Relaxed structures: Fm-3m CaO(100) on Fm-3m SnTe(100)

9 cells of CaO(100) on 5 of SnTe(100), with [01-1] along [01-3]; the film is strained by −1.5% and −1.5% in the plane and +1.0% along its normal. The learned potential PET-MAD placed the film on the substrate, for up to three pairs of terminations. DFT then relaxed up to 6 Å on each side of the interface, with the rest of the substrate held and the rest of the film rigid, and the same atoms of each slab alone.

The interface (72 Ca, 72 O, 35 Sn and 35 Te atoms), relaxed in r2SCAN+rVV10:
214
Lattice="4.4811 8.9622 0 -8.9622 4.4811 0 0 0 53.76" pbc="T T F"
Te -2.251 2.232 7.358
Te -6.732 6.713 7.358
Te -2.25 6.714 7.358
Te 2.231 6.714 7.358
Te -2.251 11.195 7.358
Sn 0 0.02 7.462
Sn -4.481 4.501 7.462
Sn 0 4.501 7.462
Sn -4.481 8.982 7.462
Sn 0 8.982 7.462
Sn -2.249 2.244 10.38
Te -4.497 4.472 10.445
Te -0.016 4.472 10.445
Sn -6.73 6.725 10.38
Sn -2.249 6.725 10.38
Sn 2.232 6.725 10.38
Te -4.497 8.953 10.445
Te -0.016 8.953 10.445
Te 4.465 8.953 10.445
Sn -2.249 11.206 10.38
Sn 0 0 13.679
Te -2.24 2.24 13.679
Sn -4.481 4.481 13.679
Sn 0 4.481 13.679
Te -6.722 6.722 13.679
Te -2.24 6.722 13.679
Te 2.24 6.722 13.679
Sn -4.481 8.962 13.679
Sn 0 8.962 13.679
Te -2.24 11.203 13.679
Te 0 0 16.848
Sn -2.24 2.24 16.848
Te -4.481 4.481 16.848
Te 0 4.481 16.848
Sn -6.722 6.722 16.848
Sn -2.24 6.722 16.848
Sn 2.24 6.722 16.848
Te -4.481 8.962 16.848
Te 0 8.962 16.848
Sn -2.24 11.203 16.848
Sn 0 0 20.016
Te -2.24 2.24 20.016
Sn -4.481 4.481 20.016
Sn 0 4.481 20.016
Te -6.722 6.722 20.016
Te -2.24 6.722 20.016
Te 2.24 6.722 20.016
Sn -4.481 8.962 20.016
Sn 0 8.962 20.016
Te -2.24 11.203 20.016
Te -0.005 4.475 23.17
Sn -2.244 11.198 23.189
Sn -2.209 2.3 23.303
Te -4.486 4.481 23.259
Sn 2.204 6.65 23.307
Sn -2.179 6.682 23.304
Sn -6.792 6.75 23.308
Te -4.487 8.95 23.259
Te 0.001 8.956 23.259
Te 4.47 8.956 23.26
Sn -4.42 4.381 26.22
Sn -8.856 4.529 26.224
Sn -0.095 8.899 26.219
Sn -4.531 9.063 26.222
Te -2.243 11.198 26.268
Te -2.254 2.223 26.367
Te -6.716 6.708 26.37
Te -2.256 6.723 26.367
Te 2.241 6.724 26.37
Sn -0.007 4.469 26.861
O -0.012 4.463 28.996
Ca 0.76 2.149 29.531
Ca -2.327 3.687 29.53
Ca 2.3 5.237 29.531
Ca -0.789 6.776 29.531
Ca -2.255 11.183 29.545
O -4.498 2.984 29.642
O -7.499 4.459 29.64
Ca -5.255 5.226 29.572
Ca -3.736 8.178 29.573
Ca 3.702 8.184 29.571
O -1.493 8.947 29.643
Ca 0.749 9.703 29.574
O -4.492 10.421 29.64
O -1.48 1.476 29.68
O -3 5.927 29.68
O 1.451 7.448 29.681
O -5.99 7.477 29.682
O 0.725 2.257 31.939
O -2.219 3.723 31.939
O 2.19 5.201 31.939
O -0.754 6.667 31.939
Ca -1.505 1.471 31.97
Ca -4.502 2.971 31.971
Ca -7.486 4.456 31.97
Ca -0.014 4.462 32.036
O -5.251 5.207 31.975
Ca -3.005 5.952 31.97
Ca -5.985 7.452 31.97
Ca 1.476 7.453 31.97
O -3.74 8.198 31.975
O 3.722 8.187 31.974
Ca -1.506 8.949 31.971
O 0.73 9.699 31.975
Ca -4.489 10.434 31.97
O -2.255 11.184 31.976
O -1.508 1.475 34.378
Ca 0.732 2.221 34.378
O -4.495 2.968 34.378
Ca -2.255 3.715 34.378
O -7.483 4.462 34.378
O -0.014 4.462 34.378
Ca -5.242 5.209 34.378
Ca 2.226 5.209 34.378
O -3.002 5.956 34.378
Ca -0.761 6.703 34.378
O -5.989 7.449 34.378
O 1.479 7.449 34.378
Ca -3.749 8.196 34.378
Ca 3.72 8.196 34.378
O -1.508 8.943 34.378
Ca 0.733 9.69 34.378
O -4.495 10.437 34.378
Ca -2.255 11.184 34.378
Ca -1.508 1.475 36.798
O 0.732 2.221 36.798
Ca -4.495 2.968 36.798
O -2.255 3.715 36.798
Ca -7.483 4.462 36.798
Ca -0.014 4.462 36.798
O -5.242 5.209 36.798
O 2.226 5.209 36.798
Ca -3.002 5.956 36.798
O -0.761 6.703 36.798
Ca -5.989 7.449 36.798
Ca 1.479 7.449 36.798
O -3.749 8.196 36.798
O 3.72 8.196 36.798
Ca -1.508 8.943 36.798
O 0.733 9.69 36.798
Ca -4.495 10.437 36.798
O -2.255 11.184 36.798
O -1.508 1.475 39.218
Ca 0.732 2.221 39.218
O -4.495 2.968 39.218
Ca -2.255 3.715 39.218
O -7.483 4.462 39.218
O -0.014 4.462 39.218
Ca -5.242 5.209 39.218
Ca 2.226 5.209 39.218
O -3.002 5.956 39.218
Ca -0.761 6.703 39.218
O -5.989 7.449 39.218
O 1.479 7.449 39.218
Ca -3.749 8.196 39.218
Ca 3.72 8.196 39.218
O -1.508 8.943 39.218
Ca 0.733 9.69 39.218
O -4.495 10.437 39.218
Ca -2.255 11.184 39.218
Ca -1.508 1.475 41.638
O 0.732 2.221 41.638
Ca -4.495 2.968 41.638
O -2.255 3.715 41.638
Ca -7.483 4.462 41.638
Ca -0.014 4.462 41.638
O -5.242 5.209 41.638
O 2.226 5.209 41.638
Ca -3.002 5.956 41.638
O -0.761 6.703 41.638
Ca -5.989 7.449 41.638
Ca 1.479 7.449 41.638
O -3.749 8.196 41.638
O 3.72 8.196 41.638
Ca -1.508 8.943 41.638
O 0.733 9.69 41.638
Ca -4.495 10.437 41.638
O -2.255 11.184 41.638
O -1.508 1.475 44.032
Ca 0.733 2.222 44.044
O -4.496 2.969 44.032
Ca -2.254 3.716 44.044
O -7.483 4.463 44.032
O -0.015 4.463 44.032
Ca -5.242 5.21 44.044
Ca 2.227 5.21 44.044
O -3.002 5.956 44.032
Ca -0.761 6.703 44.044
O -5.989 7.45 44.032
O 1.479 7.45 44.032
Ca -3.748 8.197 44.044
Ca 3.72 8.197 44.044
O -1.508 8.944 44.032
Ca 0.733 9.691 44.044
O -4.496 10.438 44.032
Ca -2.254 11.184 44.044
Ca -1.507 1.474 46.433
O 0.733 2.22 46.397
Ca -4.495 2.968 46.433
O -2.255 3.714 46.397
Ca -7.482 4.462 46.433
Ca -0.014 4.462 46.433
O -5.242 5.208 46.397
O 2.226 5.208 46.397
Ca -3.001 5.955 46.433
O -0.761 6.701 46.397
Ca -5.988 7.449 46.433
Ca 1.48 7.449 46.433
O -3.748 8.195 46.397
O 3.72 8.195 46.397
Ca -1.508 8.943 46.433
O 0.733 9.689 46.397
Ca -4.495 10.436 46.433
O -2.255 11.182 46.397

The strained slab of Fm-3m CaO(100) alone (72 Ca and 72 O atoms), relaxed in r2SCAN+rVV10:
144
Lattice="4.4811 8.9622 0 -8.9622 4.4811 0 0 0 30.24" pbc="T T F"
O -1.509 1.473 6.73
Ca 0.732 2.22 6.707
O -4.496 2.967 6.73
Ca -2.255 3.714 6.707
O -7.483 4.461 6.73
O -0.015 4.461 6.73
Ca -5.243 5.208 6.707
Ca 2.225 5.208 6.706
O -3.002 5.954 6.73
Ca -0.762 6.702 6.706
O -5.99 7.448 6.731
O 1.479 7.448 6.73
Ca -3.749 8.195 6.707
Ca 3.719 8.195 6.707
O -1.509 8.942 6.73
Ca 0.732 9.689 6.707
O -4.496 10.435 6.73
Ca -2.256 11.182 6.706
Ca -1.509 1.474 9.088
O 0.732 2.22 9.078
Ca -4.496 2.967 9.088
O -2.256 3.714 9.078
Ca -7.483 4.461 9.088
Ca -0.015 4.461 9.088
O -5.243 5.208 9.078
O 2.225 5.208 9.078
Ca -3.002 5.954 9.088
O -0.762 6.701 9.078
Ca -5.99 7.448 9.088
Ca 1.478 7.448 9.088
O -3.749 8.195 9.078
O 3.719 8.195 9.078
Ca -1.509 8.942 9.088
O 0.732 9.689 9.078
Ca -4.496 10.436 9.088
O -2.256 11.182 9.078
O -1.509 1.474 11.492
Ca 0.732 2.22 11.492
O -4.496 2.967 11.492
Ca -2.256 3.714 11.492
O -7.484 4.461 11.492
O -0.015 4.461 11.492
Ca -5.243 5.208 11.492
Ca 2.225 5.208 11.492
O -3.002 5.955 11.492
Ca -0.762 6.702 11.492
O -5.99 7.448 11.492
O 1.478 7.448 11.492
Ca -3.749 8.195 11.492
Ca 3.719 8.195 11.492
O -1.509 8.942 11.492
Ca 0.732 9.689 11.492
O -4.496 10.436 11.492
Ca -2.256 11.183 11.492
Ca -1.509 1.474 13.912
O 0.732 2.22 13.912
Ca -4.496 2.967 13.912
O -2.256 3.714 13.912
Ca -7.484 4.461 13.912
Ca -0.015 4.461 13.912
O -5.243 5.208 13.912
O 2.225 5.208 13.912
Ca -3.002 5.955 13.912
O -0.762 6.702 13.912
Ca -5.99 7.448 13.912
Ca 1.478 7.448 13.912
O -3.749 8.195 13.912
O 3.719 8.195 13.912
Ca -1.509 8.942 13.912
O 0.732 9.689 13.912
Ca -4.496 10.436 13.912
O -2.256 11.183 13.912
O -1.509 1.474 16.331
Ca 0.732 2.22 16.331
O -4.496 2.967 16.331
Ca -2.256 3.714 16.331
O -7.484 4.461 16.331
O -0.015 4.461 16.331
Ca -5.243 5.208 16.331
Ca 2.225 5.208 16.331
O -3.002 5.955 16.331
Ca -0.762 6.702 16.331
O -5.99 7.448 16.331
O 1.478 7.448 16.331
Ca -3.749 8.195 16.331
Ca 3.719 8.195 16.331
O -1.509 8.942 16.331
Ca 0.732 9.689 16.331
O -4.496 10.436 16.331
Ca -2.256 11.183 16.331
Ca -1.509 1.474 18.751
O 0.732 2.22 18.751
Ca -4.496 2.967 18.751
O -2.256 3.714 18.751
Ca -7.484 4.461 18.751
Ca -0.015 4.461 18.751
O -5.243 5.208 18.751
O 2.225 5.208 18.751
Ca -3.002 5.955 18.751
O -0.762 6.702 18.751
Ca -5.99 7.448 18.751
Ca 1.478 7.448 18.751
O -3.749 8.195 18.751
O 3.719 8.195 18.751
Ca -1.509 8.942 18.751
O 0.732 9.689 18.751
Ca -4.496 10.436 18.751
O -2.256 11.183 18.751
O -1.509 1.474 21.145
O -4.497 2.968 21.145
O -7.484 4.462 21.145
O -0.015 4.462 21.145
O -3.003 5.955 21.145
O -5.99 7.449 21.145
O 1.478 7.449 21.145
O -1.509 8.943 21.145
O -4.496 10.437 21.145
Ca 0.732 2.221 21.158
Ca -2.255 3.715 21.158
Ca -5.243 5.208 21.158
Ca 2.226 5.209 21.158
Ca -0.762 6.702 21.158
Ca -3.749 8.196 21.158
Ca 3.719 8.196 21.158
Ca 0.732 9.69 21.158
Ca -2.255 11.183 21.158
Ca -1.508 1.473 23.547
O 0.732 2.219 23.51
Ca -4.496 2.967 23.547
O -2.255 3.713 23.51
Ca -7.483 4.461 23.547
Ca -0.015 4.461 23.547
O -5.243 5.207 23.51
O 2.226 5.207 23.51
Ca -3.002 5.954 23.547
O -0.762 6.7 23.51
Ca -5.989 7.448 23.547
Ca 1.479 7.448 23.547
O -3.749 8.194 23.51
O 3.719 8.194 23.51
Ca -1.508 8.942 23.547
O 0.732 9.688 23.51
Ca -4.496 10.435 23.547
O -2.255 11.181 23.51
